Relaxed structures from a DFT study of these cases:
- dimethylbis(methylcyclopentadienyl)hafnium adsorbed on methylated amorphous SiO2 (a model of SiOCH), with 2.8 Si-CH3 and 1.4 OH per nm²
- the reaction O-H* + Hf(MeCp)2Me2 → O-Hf(MeCp)2Me* + CH4 (Hf(MeCp)2Me2 = dimethylbis(methylcyclopentadienyl)hafnium) on methylated amorphous SiO2 (a model of SiOCH), with 2.8 Si-CH3 and 1.4 OH per nm²
- the reaction O-H* + Hf(MeCp)2Me2 → O-Hf(MeCp)Me2* + MeCpH (Hf(MeCp)2Me2 = dimethylbis(methylcyclopentadienyl)hafnium) on methylated amorphous SiO2 (a model of SiOCH), with 2.8 Si-CH3 and 1.4 OH per nm²

They can include metastable forms and reference structures, such as a clean host or a free molecule. Learned potentials proposed many of the starting structures, and made any amorphous part.

A slab (C17H36HfO56Si29), relaxed in r2SCAN+rVV10 with the first 34 atoms held:
139
Lattice="12.0481 0 0 -0.1842 12.0409 0 0 0 35" pbc="T T F"
H 6.495 8.504 6
H 1.397 2.37 6.221
H 5.891 4.253 6.189
H 11.44 11.547 6.236
O 0.269 11.59 6.618
O 0.771 2.226 6.933
O 8.161 3.645 7.092
H 10.634 4.226 7.212
Si 6.606 3.958 7.436
Si 6.571 8.685 7.449
Si 0.771 0.764 7.654
O 7.192 10.182 7.744
H 2.94 4.14 7.884
Si 9.444 3.98 8.027
O 5.941 2.668 8.148
O 7.549 7.546 8.092
O 5.076 8.57 8.086
O 2.237 0.405 8.21
O 6.488 5.182 8.481
O 9.145 0.083 8.704
O 11.695 0.874 8.784
O 9.067 5.368 8.81
O 3.884 10.753 8.875
O 9.703 2.679 8.951
Si 7.654 6.183 8.968
Si 7.948 10.878 9
Si 3.326 0.06 9.346
Si 10.2 1.178 9.301
Si 4.285 9.267 9.312
O 8.806 9.659 9.647
O 2.968 8.441 9.835
O 6.863 11.426 10.101
O 5.329 9.28 10.562
O 2.308 11.819 10.685
Si 3.017 4.298 9.333
O 3.006 5.893 9.471
O 4.473 1.165 9.663
Si 5.37 2.515 9.673
O 4.387 3.747 9.989
O 1.806 3.601 10.159
O 7.302 6.465 10.514
Si 2.845 7.024 10.583
O 6.538 2.626 10.818
O 10.325 1.084 10.904
Si 9.2 9.479 11.211
O 1.406 6.795 11.3
O 11.727 3.253 11.539
O 10.68 10.025 11.465
O 4.133 7.031 11.584
Si 1.296 3.316 11.672
O 9.017 7.965 11.72
Si 7.093 11.467 11.714
Si 10.472 2.321 11.939
O 9.048 3.15 11.881
Si 7.671 7.09 11.949
Si 4.968 8.399 11.915
Si 7.585 2.409 12.044
Si 2.003 0.299 12.128
O 7.939 0.843 12.062
O 8.171 10.345 12.095
O 1.974 1.933 12.22
O 0.31 11.846 12.318
O 6.407 7.964 12.515
O 1.668 4.576 12.656
O 5.86 11.277 12.742
Si 1.143 6.124 12.761
Si 11.434 10.613 12.765
O 3.976 9.248 12.863
O 7.986 5.956 13.029
O 0.3 9.37 13.249
O 2.729 11.615 13.259
O 10.782 1.812 13.425
O 11.681 6.146 13.363
O 7.086 2.747 13.551
H 9.237 3.906 13.769
O 1.916 7.167 13.757
Si 3.358 10.28 13.95
O 10.399 11.229 13.862
Si 1.129 8.493 14.329
Si 5.968 11.24 14.407
Si 10.368 0.689 14.525
O 9.174 4.309 14.645
Si 8.484 5.79 14.573
H 7.072 9.101 14.592
H 8.27 10.38 14.728
O 8.807 1.004 14.84
Si 7.411 1.85 14.916
Si 11.264 6.531 14.93
O 9.674 6.86 14.931
O 2.267 9.497 14.874
O 4.528 10.72 14.944
O 6.257 0.71 14.951
C 7.262 10.089 15.013
H 6.212 5.479 15.426
O 0.026 7.913 15.363
H 1.86 12.033 15.595
C 7.083 6.063 15.728
H 6.803 7.118 15.711
O 11.278 0.8 15.823
H 1.523 2.751 15.782
H 11.403 4.242 15.842
H 0.835 5.182 16.115
C 11.792 5.224 16.104
H 7.204 10.017 16.101
H 10.073 9.897 16.305
H 3.168 2.854 16.406
C 7.269 2.764 16.502
H 6.375 3.386 16.528
C 1.997 0.107 16.666
C 2.126 2.681 16.691
H 8.14 3.378 16.714
H 7.34 5.804 16.755
H 11.464 5.465 17.118
H 8.456 11.869 17.181
C 1.98 1.347 17.337
H 7.165 2.014 17.291
C 10.061 10.326 17.297
H 1.825 3.483 17.365
H 1.711 10.054 17.398
C 1.699 11.11 17.618
Hf 11.748 0.247 17.677
C 9.211 11.361 17.763
H 11.756 3.001 18.207
H 10.096 2.416 18.297
H 11.685 9.21 18.315
C 10.922 9.97 18.355
C 11.127 2.196 18.598
C 1.851 1.071 18.723
C 1.618 11.712 18.899
C 9.525 11.633 19.115
H 8.537 1.349 19.519
H 1.798 1.814 19.505
C 10.606 10.788 19.469
H 11.166 2.257 19.69
H 1.526 11.191 19.84
C 8.949 0.483 20.037
H 11.075 10.751 20.442
H 7.93 11.972 20.478
H 9.575 0.845 20.853

A slab (C17H36HfO56Si29), relaxed in r2SCAN+rVV10 with the first 34 atoms held:
139
Lattice="12.0481 0 0 -0.1842 12.0409 0 0 0 35" pbc="T T F"
H 6.495 8.504 6
H 1.397 2.37 6.221
H 5.891 4.253 6.189
H 11.44 11.547 6.236
O 0.269 11.59 6.618
O 0.771 2.226 6.933
O 8.161 3.645 7.092
H 10.634 4.226 7.212
Si 6.606 3.958 7.436
Si 6.571 8.685 7.449
Si 0.771 0.764 7.654
O 7.192 10.182 7.744
H 2.94 4.14 7.884
Si 9.444 3.98 8.027
O 5.941 2.668 8.148
O 7.549 7.546 8.092
O 5.076 8.57 8.086
O 2.237 0.405 8.21
O 6.488 5.182 8.481
O 9.145 0.083 8.704
O 11.695 0.874 8.784
O 9.067 5.368 8.81
O 3.884 10.753 8.875
O 9.703 2.679 8.951
Si 7.654 6.183 8.968
Si 7.948 10.878 9
Si 3.326 0.06 9.346
Si 10.2 1.178 9.301
Si 4.285 9.267 9.312
O 8.806 9.659 9.647
O 2.968 8.441 9.835
O 6.863 11.426 10.101
O 5.329 9.28 10.562
O 2.308 11.819 10.685
Si 3.016 4.301 9.331
O 3.014 5.896 9.467
O 4.473 1.163 9.663
Si 5.368 2.514 9.672
O 4.382 3.744 9.99
O 1.799 3.612 10.153
O 7.309 6.463 10.517
Si 2.849 7.024 10.581
O 6.535 2.627 10.815
O 10.327 1.088 10.904
Si 9.201 9.483 11.212
O 1.409 6.791 11.294
O 11.728 3.258 11.547
O 10.68 10.033 11.471
O 4.134 7.032 11.584
Si 1.297 3.321 11.668
O 9.022 7.969 11.72
Si 7.092 11.469 11.714
Si 10.468 2.328 11.936
O 9.043 3.155 11.871
Si 4.971 8.399 11.916
Si 7.583 2.412 12.041
Si 7.678 7.09 11.952
Si 2.004 0.3 12.127
O 7.937 0.846 12.063
O 8.17 10.347 12.096
O 1.977 1.934 12.202
O 0.312 11.847 12.333
O 6.41 7.962 12.515
O 1.683 4.577 12.653
O 5.859 11.275 12.741
Si 1.157 6.125 12.76
Si 11.427 10.62 12.777
O 3.981 9.245 12.871
O 8.003 5.964 13.038
O 0.276 9.371 13.279
O 2.736 11.616 13.25
O 10.762 1.82 13.425
O 11.698 6.133 13.37
O 7.082 2.755 13.545
O 1.927 7.18 13.746
H 9.231 3.894 13.773
Si 3.355 10.284 13.948
O 10.387 11.243 13.866
Si 1.13 8.493 14.339
Si 5.961 11.249 14.407
Si 10.343 0.701 14.527
O 9.176 4.298 14.649
Si 8.499 5.786 14.581
H 7.063 9.113 14.609
H 8.264 10.39 14.736
O 8.785 1.011 14.85
H 1.356 1.484 14.837
O 6.235 0.724 14.939
Si 7.391 1.863 14.917
Si 11.291 6.504 14.942
O 9.703 6.835 14.95
O 2.263 9.509 14.88
O 4.521 10.728 14.948
C 7.255 10.104 15.023
H 3.067 1.766 15.168
H 6.223 5.503 15.439
O 0.053 7.882 15.382
C 2.054 1.952 15.533
H 1.871 3.026 15.503
C 7.102 6.074 15.737
H 6.837 7.134 15.721
O 11.252 0.827 15.824
H 11.486 4.19 15.776
C 11.822 5.175 16.099
H 7.196 10.037 16.111
H 0.864 5.175 16.175
H 10.277 10.002 16.171
C 7.223 2.782 16.495
H 6.321 3.395 16.502
H 8.085 3.403 16.722
H 2.219 11.295 16.682
H 7.358 5.813 16.765
C 1.882 1.414 16.912
H 11.423 5.363 17.099
C 10.316 10.308 17.206
C 2.092 0.068 17.32
H 7.113 2.035 17.286
H 8.48 11.546 17.45
Hf 11.699 0.422 17.713
H 0.187 9.423 17.885
C 9.373 11.115 17.881
C 1.493 2.138 18.057
H 10.87 3.064 18.069
H 1.23 3.185 18.074
C 11.362 10.017 18.107
H 9.473 2.033 18.373
C 10.543 2.147 18.57
C 1.716 12.034 18.723
C 1.504 1.265 19.178
C 9.801 11.291 19.222
H 1.831 11.148 19.326
C 11.04 10.624 19.352
H 10.661 2.31 19.645
H 8.588 0.707 19.959
H 1.253 1.534 20.193
H 11.623 10.567 20.259
C 9.029 11.934 20.324
H 8.373 11.198 20.796
H 9.872 0.293 21.096

A slab (C12H32HfO56Si29), relaxed in r2SCAN+rVV10 with the first 34 atoms held:
130
Lattice="12.0481 0 0 -0.1842 12.0409 0 0 0 35" pbc="T T F"
H 6.495 8.504 6
H 1.397 2.37 6.221
H 5.891 4.253 6.189
H 11.44 11.547 6.236
O 0.269 11.591 6.618
O 0.771 2.226 6.933
O 8.161 3.645 7.092
H 10.633 4.226 7.212
Si 6.606 3.958 7.436
Si 6.571 8.685 7.449
Si 0.771 0.764 7.654
O 7.192 10.182 7.743
H 2.94 4.14 7.884
Si 9.444 3.98 8.027
O 5.941 2.668 8.147
O 7.549 7.546 8.092
O 5.076 8.57 8.086
O 2.237 0.405 8.21
O 6.488 5.182 8.481
O 9.145 0.083 8.704
O 11.695 0.874 8.784
O 9.067 5.368 8.81
O 3.884 10.753 8.875
O 9.703 2.679 8.951
Si 7.654 6.183 8.968
Si 7.948 10.878 9.001
Si 3.326 0.06 9.346
Si 10.2 1.178 9.301
Si 4.285 9.267 9.312
O 8.806 9.659 9.647
O 2.968 8.441 9.835
O 6.863 11.426 10.101
O 5.329 9.28 10.562
O 2.308 11.819 10.685
Si 3.015 4.298 9.331
O 3.015 5.893 9.467
O 4.474 1.163 9.662
Si 5.368 2.514 9.671
O 4.383 3.744 9.99
O 1.8 3.601 10.151
O 7.307 6.464 10.517
Si 2.851 7.023 10.578
O 6.536 2.629 10.813
O 10.323 1.084 10.903
Si 9.203 9.481 11.211
O 1.408 6.791 11.285
O 11.726 3.255 11.543
O 10.683 10.027 11.469
O 4.135 7.033 11.583
Si 1.297 3.315 11.666
O 9.021 7.968 11.72
Si 7.093 11.466 11.715
Si 10.467 2.326 11.932
O 9.042 3.152 11.874
Si 4.97 8.401 11.917
Si 7.579 2.411 12.04
Si 7.676 7.091 11.952
Si 2.005 0.298 12.131
O 7.931 0.846 12.06
O 8.177 10.351 12.096
O 1.971 1.931 12.213
O 0.313 11.839 12.328
O 6.41 7.965 12.517
O 1.681 4.575 12.644
Si 1.155 6.121 12.747
O 5.865 11.265 12.747
Si 11.436 10.607 12.773
O 3.977 9.249 12.867
O 8.003 5.964 13.037
O 11.692 6.138 13.345
O 0.289 9.359 13.266
O 2.734 11.618 13.26
O 10.762 1.807 13.418
O 7.078 2.755 13.545
H 9.218 3.885 13.74
O 1.931 7.168 13.737
O 10.401 11.225 13.874
Si 3.356 10.283 13.951
Si 1.136 8.479 14.33
Si 5.963 11.248 14.413
Si 10.326 0.685 14.503
O 9.185 4.281 14.621
Si 8.505 5.768 14.576
H 7.046 9.109 14.718
H 8.269 10.373 14.716
O 8.772 0.987 14.824
O 6.222 0.727 14.936
Si 7.386 1.855 14.911
Si 11.301 6.488 14.926
O 2.265 9.497 14.875
O 9.709 6.811 14.959
O 4.526 10.716 14.952
C 7.266 10.124 15.053
H 6.242 5.435 15.443
O 0.053 7.87 15.367
C 7.104 6.036 15.732
H 6.807 7.086 15.698
O 11.212 0.837 15.824
H 11.446 4.18 15.756
H 0.9 5.084 16.04
C 11.857 5.145 16.05
H 7.243 10.137 16.146
H 2.015 2.353 16.341
H 2.811 0.779 16.389
C 7.267 2.755 16.504
H 6.351 3.342 16.567
H 8.123 3.396 16.696
H 7.367 5.799 16.763
H 11.08 9.81 16.886
C 2.17 1.459 16.961
H 11.552 5.357 17.077
H 1.691 10.088 17.145
H 7.219 1.993 17.287
Hf 0.171 0.685 17.483
C 11.59 10.294 17.707
H 2.74 1.77 17.844
C 0.945 10.438 17.844
H 11.267 3.19 18.118
C 11.393 2.3 18.746
C 10.985 10.924 18.818
H 3.308 11.528 18.807
H 9.924 11.015 18.998
C 1.215 11.134 19.049
H 10.415 2.066 19.18
H 0.005 2.575 19.575
C -0.032 11.44 19.645
C 2.57 11.43 19.603
H 2.758 0.31 20.188
H 2.896 10.621 20.262
H -0.174 11.983 20.567

A slab (C12H32HfO56Si29), relaxed in r2SCAN+rVV10 with the first 34 atoms held:
130
Lattice="12.0481 0 0 -0.1842 12.0409 0 0 0 35" pbc="T T F"
H 6.495 8.504 6
H 1.397 2.37 6.221
H 5.891 4.253 6.189
H 11.44 11.547 6.236
O 0.269 11.59 6.618
O 0.771 2.226 6.933
O 8.161 3.645 7.092
H 10.634 4.226 7.212
Si 6.606 3.958 7.436
Si 6.571 8.685 7.449
Si 0.771 0.764 7.654
O 7.192 10.182 7.744
H 2.94 4.14 7.884
Si 9.444 3.98 8.027
O 5.941 2.668 8.148
O 7.549 7.546 8.092
O 5.076 8.57 8.086
O 2.237 0.405 8.21
O 6.488 5.182 8.481
O 9.145 0.083 8.704
O 11.695 0.874 8.784
O 9.067 5.368 8.81
O 3.884 10.753 8.875
O 9.703 2.679 8.951
Si 7.654 6.183 8.968
Si 7.948 10.878 9.001
Si 3.326 0.06 9.347
Si 10.2 1.178 9.301
Si 4.285 9.267 9.312
O 8.806 9.659 9.647
O 2.968 8.441 9.835
O 6.863 11.426 10.101
O 5.329 9.28 10.562
O 2.308 11.819 10.685
Si 3.016 4.298 9.331
O 3.02 5.893 9.466
O 4.475 1.162 9.663
Si 5.369 2.513 9.672
O 4.383 3.742 9.991
O 1.798 3.609 10.155
O 7.306 6.466 10.515
Si 2.853 7.023 10.578
O 6.536 2.627 10.817
O 10.323 1.083 10.903
Si 9.203 9.479 11.211
O 1.41 6.79 11.285
O 11.726 3.251 11.549
O 10.683 10.028 11.461
O 4.136 7.033 11.584
Si 1.296 3.318 11.67
O 9.021 7.966 11.721
Si 7.093 11.465 11.715
Si 10.468 2.321 11.937
O 9.044 3.15 11.876
Si 4.972 8.4 11.917
Si 7.581 2.409 12.043
Si 7.675 7.09 11.952
Si 2.004 0.302 12.129
O 7.934 0.843 12.062
O 8.175 10.347 12.096
O 1.975 1.935 12.212
O 0.31 11.848 12.324
O 6.411 7.966 12.518
O 1.673 4.577 12.651
Si 1.151 6.125 12.748
O 5.865 11.268 12.749
Si 11.438 10.609 12.763
O 3.981 9.252 12.866
O 7.996 5.958 13.033
O 0.304 9.365 13.242
O 11.686 6.152 13.339
O 2.733 11.623 13.258
O 10.759 1.801 13.425
O 7.085 2.748 13.551
O 1.927 7.169 13.742
H 9.224 3.888 13.75
Si 3.354 10.286 13.945
O 10.399 11.217 13.864
Si 1.136 8.489 14.32
Si 5.963 11.247 14.414
Si 10.332 0.671 14.508
O 9.184 4.288 14.629
Si 8.498 5.773 14.573
H 7.032 9.101 14.721
H 8.264 10.356 14.716
O 8.78 0.979 14.839
O 6.227 0.724 14.945
Si 7.394 1.849 14.917
Si 11.289 6.514 14.916
O 9.696 6.826 14.947
O 2.263 9.505 14.869
O 4.52 10.725 14.951
C 7.26 10.115 15.054
H 6.23 5.451 15.435
O 0.039 7.898 15.353
H 1.727 2.771 15.518
H 2.904 1.471 15.733
C 7.099 6.04 15.731
H 6.814 7.094 15.713
O 11.23 0.801 15.824
H 11.436 4.217 15.759
H 0.893 5.118 16.037
C 11.85 5.183 16.048
H 7.239 10.13 16.147
C 2.159 2.081 16.255
C 7.267 2.756 16.505
H 6.356 3.354 16.55
H 8.126 3.391 16.702
H 7.361 5.785 16.758
H 0.271 9.926 16.921
H 2.747 10.998 16.902
H 2.702 2.689 16.989
H 11.547 5.4 17.074
Hf 0.509 0.988 17.239
H 7.203 2.001 17.292
C 0.679 10.614 17.646
C 1.979 11.177 17.639
H 11.131 3.249 17.954
H 4.162 0.92 18.28
C 11.644 2.502 18.569
C -0.003 11.127 18.774
C 2.114 12.023 18.766
C 3.527 0.741 19.148
H 11.024 10.91 19.053
H 0.33 3.032 19.187
H 10.901 2.078 19.253
C 0.883 11.995 19.463
H 3.285 1.704 19.6
H 4.113 0.176 19.878
H 0.838 0.509 20.36

A slab (C18H40HfO56Si29), relaxed in r2SCAN+rVV10 with the first 34 atoms held:
144
Lattice="12.0481 0 0 -0.1842 12.0409 0 0 0 35" pbc="T T F"
H 6.495 8.504 6
H 1.397 2.37 6.221
H 5.891 4.253 6.189
H 11.44 11.547 6.236
O 0.269 11.59 6.618
O 0.771 2.226 6.933
O 8.161 3.645 7.092
H 10.634 4.226 7.212
Si 6.606 3.958 7.436
Si 6.571 8.685 7.449
Si 0.771 0.764 7.654
O 7.192 10.182 7.744
H 2.94 4.14 7.884
Si 9.444 3.98 8.027
O 5.941 2.668 8.148
O 7.549 7.546 8.092
O 5.076 8.57 8.086
O 2.237 0.405 8.21
O 6.488 5.182 8.481
O 9.145 0.083 8.704
O 11.695 0.874 8.784
O 9.067 5.368 8.81
O 3.884 10.753 8.875
O 9.703 2.679 8.951
Si 7.654 6.183 8.968
Si 7.948 10.878 9
Si 3.326 0.06 9.346
Si 10.2 1.178 9.301
Si 4.285 9.267 9.312
O 8.806 9.659 9.647
O 2.968 8.441 9.835
O 6.863 11.426 10.101
O 5.329 9.28 10.562
O 2.308 11.819 10.685
Si 3.011 4.297 9.331
O 3.005 5.892 9.464
O 4.473 1.164 9.662
Si 5.365 2.516 9.669
O 4.381 3.746 9.989
O 1.799 3.599 10.154
O 7.309 6.464 10.516
Si 2.85 7.022 10.578
O 6.536 2.631 10.805
O 10.321 1.086 10.904
Si 9.203 9.484 11.214
O 1.409 6.795 11.291
O 11.727 3.253 11.549
O 10.678 10.036 11.492
O 4.141 7.024 11.574
Si 1.299 3.314 11.671
O 9.021 7.97 11.72
Si 7.091 11.467 11.713
Si 10.465 2.328 11.933
O 9.038 3.153 11.877
Si 4.971 8.394 11.914
Si 7.573 2.415 12.036
Si 7.677 7.091 11.952
Si 2.008 0.295 12.133
O 7.924 0.849 12.065
O 8.178 10.355 12.098
O 1.973 1.928 12.215
O 0.317 11.837 12.342
O 6.411 7.964 12.517
O 1.682 4.576 12.646
O 5.86 11.257 12.737
Si 1.154 6.124 12.753
Si 11.434 10.613 12.797
O 3.971 9.231 12.864
O 8.003 5.962 13.034
O 2.742 11.6 13.248
O 11.691 6.134 13.349
O 0.273 9.362 13.302
O 10.755 1.813 13.423
O 7.053 2.764 13.533
O 1.927 7.171 13.744
H 9.208 3.883 13.754
Si 3.353 10.267 13.948
O 10.417 11.251 13.908
Si 1.129 8.476 14.356
Si 5.963 11.242 14.401
Si 10.298 0.708 14.517
O 9.144 4.269 14.638
Si 8.491 5.768 14.578
H 7.064 9.12 14.729
H 8.279 10.39 14.732
O 8.748 1.018 14.825
O 6.199 0.728 14.915
Si 7.353 1.869 14.902
Si 11.294 6.476 14.932
O 2.268 9.493 14.887
O 4.533 10.697 14.939
O 9.704 6.8 14.958
C 7.274 10.139 15.058
H 6.219 5.462 15.431
O 0.058 7.843 15.389
H 2.445 0.375 15.749
H 11.408 4.152 15.725
C 7.086 6.053 15.726
H 6.801 7.107 15.694
O 11.078 0.921 15.913
H 11.983 0.612 16.024
H 1.537 1.876 16.042
H 0.875 5.031 16.01
C 11.833 5.107 16.034
H 3.277 1.833 16.197
H 7.237 10.163 16.15
C 2.368 1.257 16.399
C 7.191 2.761 16.497
H 6.272 3.348 16.536
H 8.039 3.404 16.713
H 7.342 5.812 16.759
H 4.981 0.364 17.026
H 11.541 5.299 17.07
H 3.54 10.06 17.236
H 7.128 1.995 17.274
H 2.559 3.929 17.293
H 0.943 10.174 17.478
H 0.008 2.677 17.74
H 11.65 11.304 17.724
C 4.405 11.982 17.936
C 3.74 10.742 18.049
C 0.541 10.939 18.151
C 2.553 4.062 18.375
Hf 2.223 0.53 18.533
C 0.545 2.42 18.64
H 2.11 5.04 18.584
H 3.587 4.089 18.722
C 1.784 2.977 19.056
H 0.261 10.425 19.079
C 4.593 0.547 19.213
H 2.102 8.82 19.233
C 3.355 10.551 19.399
H 11.299 0.853 19.536
H 5.024 1.506 19.461
C 0.144 1.455 19.587
C 2.724 9.326 19.971
C 3.76 11.702 20.115
C 2.142 2.336 20.263
H 3.495 8.622 20.296
C 1.142 1.384 20.586
H 3.039 2.533 20.832
H 2.103 9.557 20.838
H 3.614 11.866 21.173
H 1.136 0.735 21.45
